Relaxed structures from a DFT study of these cases:
- tricarbonyl(trimethylenemethane)ruthenium adsorbed on a full inhibitor layer of acetylacetone (enol) (bound by Hacac + OH* → C5H7O2* + H2O; 2.8 per nm²) on Cu2O(100) with 5.6 bridging OH per nm² (a model of copper's native oxide)
- the reaction [C5H7O2]* + Ru(tmm)(CO)3 → [C5H7O2]Ru(tmm)(CO)2* + CO (Ru(tmm)(CO)3 = tricarbonyl(trimethylenemethane)ruthenium) at a full inhibitor layer of acetylacetone (enol) (bound by Hacac + OH* → C5H7O2* + H2O; 2.8 per nm²) on Cu2O(100) with 5.6 bridging OH per nm² (a model of copper's native oxide)
- the reaction O-H* + Ru(tmm)(CO)3 → O-Ru(CO)3(tmm·H)* (Ru(tmm)(CO)3 = tricarbonyl(trimethylenemethane)ruthenium) at a full inhibitor layer of acetylacetone (enol) (bound by Hacac + OH* → C5H7O2* + H2O; 2.8 per nm²) on Cu2O(100) with 5.6 bridging OH per nm² (a model of copper's native oxide)
- the reaction Ru(tmm)(CO)3 → Ru(tmm)(CO)2* + CO (Ru(tmm)(CO)3 = tricarbonyl(trimethylenemethane)ruthenium) at a full inhibitor layer of acetylacetone (enol) (bound by Hacac + OH* → C5H7O2* + H2O; 2.8 per nm²) on Cu2O(100) with 5.6 bridging OH per nm² (a model of copper's native oxide)
- tricarbonyl(trimethylenemethane)ruthenium adsorbed on a full inhibitor layer of acetylacetone (enol) (bound by Hacac + OH* → C5H7O2* + H2O; 2.8 per nm²), less one molecule per cell, on Cu2O(100) with 5.6 bridging OH per nm² (a model of copper's native oxide)
- the reaction O-H* + Ru(tmm)(CO)3 → O-Ru(CO)3(tmm·H)* (Ru(tmm)(CO)3 = tricarbonyl(trimethylenemethane)ruthenium) at a full inhibitor layer of acetylacetone (enol) (bound by Hacac + OH* → C5H7O2* + H2O; 2.8 per nm²), less one molecule per cell, on Cu2O(100) with 5.6 bridging OH per nm² (a model of copper's native oxide)
- the reaction Ru(tmm)(CO)3 → Ru(tmm)(CO)2* + CO (Ru(tmm)(CO)3 = tricarbonyl(trimethylenemethane)ruthenium) at a full inhibitor layer of acetylacetone (enol) (bound by Hacac + OH* → C5H7O2* + H2O; 2.8 per nm²), less one molecule per cell, on Cu2O(100) with 5.6 bridging OH per nm² (a model of copper's native oxide)
- the reaction [C5H7O2]* + Ru(tmm)(CO)3 → [C5H7O2]Ru(tmm)(CO)2* + CO (Ru(tmm)(CO)3 = tricarbonyl(trimethylenemethane)ruthenium) at a full inhibitor layer of acetylacetone (enol) (bound by Hacac + OH* → C5H7O2* + H2O; 2.8 per nm²), less one molecule per cell, on Cu2O(100) with 5.6 bridging OH per nm² (a model of copper's native oxide)

They can include metastable forms and reference structures, such as a clean host or a free molecule. Learned potentials proposed many of the starting structures, and made any amorphous part.

A slab (C22Cu64H40O46Ru), relaxed in r2SCAN+rVV10 with the first 56 atoms held:
173
Lattice="11.9648 0 0 0 11.9648 0 0 0 30" pbc="T T F"
H 2.984 0.804 6.008
H 8.967 0.816 6.012
H 5.975 3.802 6.002
H 11.955 3.81 6.005
H 2.991 6.791 6.003
H 8.97 6.787 6
H 5.982 9.79 6.003
H 11.963 9.783 6.015
O 5.976 2.989 6.521
O 11.957 2.994 6.521
O 2.989 5.976 6.522
O 8.971 5.975 6.521
O 5.98 8.975 6.521
O 11.962 8.967 6.53
O 2.984 11.954 6.526
O 8.966 11.963 6.525
Cu 1.565 0.014 7.71
Cu 4.402 0.014 7.711
Cu 7.549 0.019 7.712
Cu 10.384 0.017 7.71
Cu 1.411 3.013 7.706
Cu 4.558 3.011 7.706
Cu 7.394 3.013 7.707
Cu 10.54 3.014 7.707
Cu 1.57 6.001 7.707
Cu 4.406 5.999 7.709
Cu 7.552 5.999 7.706
Cu 10.388 6.001 7.708
Cu 1.416 8.988 7.714
Cu 4.563 8.997 7.707
Cu 7.397 8.995 7.708
Cu 10.542 8.988 7.713
O 5.975 0.001 8.656
O 2.984 2.989 8.651
O 8.967 2.991 8.653
O 5.98 5.982 8.652
O 11.962 5.983 8.652
O 2.992 8.972 8.655
O 8.968 8.971 8.656
O 11.957 11.963 8.655
Cu 2.983 1.487 9.713
Cu 5.978 1.505 9.71
Cu 8.969 1.488 9.714
Cu 11.959 1.503 9.708
Cu 2.985 4.491 9.708
Cu 5.98 4.481 9.716
Cu 8.97 4.493 9.71
Cu 11.96 4.482 9.714
Cu 2.989 7.469 9.715
Cu 5.978 7.486 9.708
Cu 8.969 7.469 9.718
Cu 11.961 7.485 9.71
Cu 2.986 10.476 9.71
Cu 5.977 10.463 9.717
Cu 8.969 10.476 9.71
Cu 11.958 10.46 9.715
O 8.955 0.002 10.794
O 5.942 2.991 10.795
O 11.933 2.984 10.792
O 2.988 5.979 10.778
O 8.978 5.975 10.786
O 0.179 8.968 10.802
O 5.823 8.976 10.794
O 3.01 11.96 10.775
Cu 7.412 9.009 11.72
Cu 10.539 8.96 11.709
Cu 4.49 0.019 11.848
Cu 1.488 5.941 11.823
Cu 10.492 5.923 11.84
Cu 4.487 6.038 11.83
Cu 7.465 6.009 11.838
Cu 1.51 11.902 11.813
Cu 7.491 0.052 11.912
Cu 7.452 2.989 11.851
Cu 10.469 2.977 11.909
Cu 1.431 3.06 11.898
Cu 4.43 3.08 11.852
Cu 10.447 11.947 11.869
Cu 1.57 8.816 12.045
Cu 4.436 8.838 12.026
O 8.976 9.026 12.681
O 5.956 0.075 12.938
O 8.942 2.951 12.923
O 2.939 3.207 12.93
O 0.033 5.872 12.913
O 5.962 6.126 12.905
O 0.028 11.864 12.874
O 3.021 8.641 13.204
Cu 0.02 1.515 13.748
Cu 2.91 1.534 13.689
Cu 3.027 4.938 13.664
Cu 8.952 7.459 13.678
Cu 11.682 7.472 13.748
Cu 9.001 10.543 13.747
Cu 5.869 1.667 13.841
Cu 5.917 4.543 13.824
Cu 8.906 4.577 13.797
Cu 6.297 7.699 13.8
Cu 11.715 10.298 13.783
Cu 3.002 10.395 13.796
Cu 6.201 10.495 13.881
Cu 8.939 1.432 14.002
Cu 11.757 4.388 14.02
O 2.877 0.021 14.757
O 11.2 8.874 14.845
O 8.896 6.065 14.901
O 5.874 3.113 14.984
O 6.608 9.096 14.985
O 11.86 2.82 15.087
Cu 2.848 8.118 15.131
O 9.036 11.858 15.109
O 3.12 6.138 15.178
H 3.621 0.087 15.369
H 6.762 3.089 15.396
H 9.757 6.042 15.363
H 11.627 8.795 15.703
H 5.949 8.949 15.698
O 8.42 2.592 15.803
H 2.05 3.971 15.781
H 3.685 3.276 15.946
O 11.395 5.479 15.922
H 11.547 0.497 16.225
C 3.593 5.398 16.154
C 1.921 9.147 16.242
C 2.992 4.035 16.327
H 8.721 9.607 16.344
C 11.846 2.598 16.373
C 8.995 11.721 16.407
H 1.246 0.981 16.452
H 7.39 6.567 16.524
O 4.828 8.066 16.662
H 10.348 10.141 16.738
H 4.538 10.986 16.651
C 0.22 1.201 16.769
O 1.231 9.873 16.798
C 9.291 10.349 16.912
C 8.448 2.133 16.974
C 4.668 5.731 16.959
C 5.367 6.947 17.005
C 11.316 4.942 17.058
C 8.749 0.787 17.294
C 11.571 3.571 17.315
H 2.814 3.827 17.385
C 6.814 6.915 17.394
H 5.08 4.912 17.536
H 6.697 10.438 17.55
H 7.169 7.903 17.68
C 4.11 11.017 17.651
H 0.116 1.033 17.839
H 8.417 4.074 17.849
H 3.112 11.422 17.756
H 10.047 6.405 17.936
H 9.084 10.254 17.976
C 8.074 3.068 18.092
H 6.982 3.095 18.165
C 10.938 5.834 18.21
H 6.985 6.208 18.207
H 8.749 0.52 18.342
H 11.548 3.247 18.347
H 11.742 6.556 18.381
C 6.268 10.421 18.545
Ru 4.483 9.052 18.692
C 5.013 11.053 18.751
C 2.752 8.391 19.005
H 8.467 2.752 19.057
H 10.754 5.288 19.134
O 1.701 8.026 19.311
H 6.959 10.334 19.375
C 5.246 7.833 19.9
C 4.396 10.748 20.021
H 3.394 11.115 20.209
O 5.725 7.156 20.7
H 5.031 10.664 20.895

A slab (C21Cu64H40O45Ru), relaxed in r2SCAN+rVV10 with the first 56 atoms held:
171
Lattice="11.9648 0 0 0 11.9648 0 0 0 30" pbc="T T F"
H 2.984 0.804 6.008
H 8.967 0.816 6.012
H 5.975 3.802 6.002
H 11.955 3.81 6.005
H 2.991 6.791 6.003
H 8.97 6.787 6
H 5.982 9.79 6.003
H 11.963 9.783 6.015
O 5.976 2.989 6.521
O 11.957 2.994 6.521
O 2.989 5.976 6.522
O 8.971 5.975 6.521
O 5.98 8.975 6.521
O 11.962 8.967 6.53
O 2.984 11.954 6.526
O 8.966 11.963 6.525
Cu 1.565 0.014 7.71
Cu 4.402 0.014 7.711
Cu 7.549 0.019 7.712
Cu 10.384 0.017 7.71
Cu 1.411 3.013 7.706
Cu 4.558 3.011 7.706
Cu 7.394 3.013 7.707
Cu 10.54 3.014 7.707
Cu 1.57 6.001 7.707
Cu 4.406 5.999 7.709
Cu 7.552 5.999 7.706
Cu 10.388 6.001 7.708
Cu 1.416 8.988 7.714
Cu 4.563 8.997 7.707
Cu 7.397 8.995 7.708
Cu 10.542 8.988 7.713
O 5.975 0.001 8.656
O 2.984 2.989 8.651
O 8.967 2.991 8.653
O 5.98 5.982 8.652
O 11.962 5.983 8.652
O 2.992 8.972 8.655
O 8.968 8.971 8.656
O 11.957 11.963 8.655
Cu 2.983 1.487 9.713
Cu 5.978 1.505 9.71
Cu 8.969 1.488 9.714
Cu 11.959 1.503 9.708
Cu 2.985 4.491 9.708
Cu 5.98 4.481 9.716
Cu 8.97 4.493 9.71
Cu 11.96 4.482 9.714
Cu 2.989 7.469 9.715
Cu 5.978 7.486 9.708
Cu 8.969 7.469 9.718
Cu 11.961 7.485 9.71
Cu 2.986 10.476 9.71
Cu 5.977 10.463 9.717
Cu 8.969 10.476 9.71
Cu 11.958 10.46 9.715
O 0.062 2.99 10.795
O 5.993 2.991 10.8
O 2.996 5.976 10.785
O 8.908 5.977 10.785
O 0.075 8.973 10.791
O 5.888 8.973 10.785
O 2.985 11.958 10.785
O 8.946 11.962 10.789
Cu 7.523 2.98 11.842
Cu 1.496 5.992 11.835
Cu 10.431 5.971 11.819
Cu 7.42 8.939 11.791
Cu 10.5 8.933 11.797
Cu 1.478 11.94 11.827
Cu 4.468 0.02 11.864
Cu 7.482 0.027 11.9
Cu 10.422 0.008 11.878
Cu 1.525 2.995 11.922
Cu 4.509 2.98 11.893
Cu 10.546 2.998 11.882
Cu 4.423 5.929 11.937
Cu 7.42 5.947 11.877
Cu 1.511 8.858 11.948
Cu 4.447 8.885 11.925
O 11.949 6.029 12.847
O 8.953 8.906 12.788
O 11.952 -0.001 12.893
O 5.956 0.057 12.931
O 9.032 2.962 12.905
O 3.032 2.98 12.984
O 5.932 5.927 12.974
O 2.997 8.717 13.048
Cu 2.718 4.745 13.643
Cu 9.037 10.482 13.73
Cu 2.887 1.339 13.794
Cu 0.02 1.572 13.839
Cu 8.994 4.57 13.817
Cu 8.966 7.372 13.802
Cu 6.104 10.426 13.81
Cu 11.874 10.384 13.824
Cu 6.184 1.593 13.902
Cu 6.22 4.379 13.91
Cu 0.066 4.505 13.912
Cu 6.106 7.528 13.858
Cu 11.846 7.573 13.852
Cu 2.836 10.348 13.855
Cu 9.085 1.436 13.987
Cu 3.22 7.258 14.15
O 2.693 11.846 14.911
O 8.991 5.987 15.011
O 6.272 9.001 14.957
O 11.663 8.994 15.016
O 9.132 11.818 15.045
O 0.053 2.994 15.061
O 6.375 2.98 15.096
O 3.135 5.78 15.297
H 7.297 2.974 15.416
H 3.764 3.188 15.371
H 9.873 5.973 15.426
H 5.524 8.982 15.581
H 3.383 11.752 15.585
O 11.699 5.743 15.707
H 0.388 9.035 15.69
O 8.985 2.55 15.885
C 3.949 5.19 16.133
C 3.723 3.726 16.324
H 8.212 9.662 16.273
H 9.97 9.686 16.306
C 9.057 11.602 16.333
H 1.344 1.106 16.41
C 0.227 2.912 16.354
H 6.042 11.352 16.421
H 4.656 0.574 16.55
H 11.579 0.889 16.555
H 2.715 3.596 16.731
C 9.077 10.166 16.725
C 0.16 5.37 16.831
O 4.419 8.121 16.823
C 0.443 1.531 16.868
C 4.945 5.807 16.872
C 8.89 2.032 17.027
H 4.455 3.286 16.995
C 5.182 11.695 16.99
C 0.287 4.005 17.201
C 5.186 7.165 17.167
O 1.126 10.226 17.203
C 8.961 0.639 17.28
H 5.617 5.114 17.362
C 2.26 10.105 17.402
H 1.55 6.834 17.46
H 6.995 8.22 17.457
C 0.586 6.436 17.801
H 11.838 7.263 17.78
H 9.062 10.035 17.806
H 0.526 1.498 17.953
H 8.995 3.952 17.953
C 6.417 7.454 17.975
Ru 4.016 9.999 18.043
H 7.037 6.57 18.099
C 8.632 2.952 18.19
H 0.536 3.792 18.232
H 8.89 0.318 18.31
H 7.55 3.007 18.351
H 6.869 10.234 18.45
C 5.237 11.64 18.415
H 3.314 0.667 18.627
H 0.708 6.069 18.819
H 6.142 7.857 18.951
C 5.996 10.583 18.984
H 9.084 2.589 19.114
C 3.981 11.899 19.07
C 3.472 8.962 19.5
H 6.007 10.463 20.061
H 3.934 11.825 20.15
O 3.146 8.4 20.452
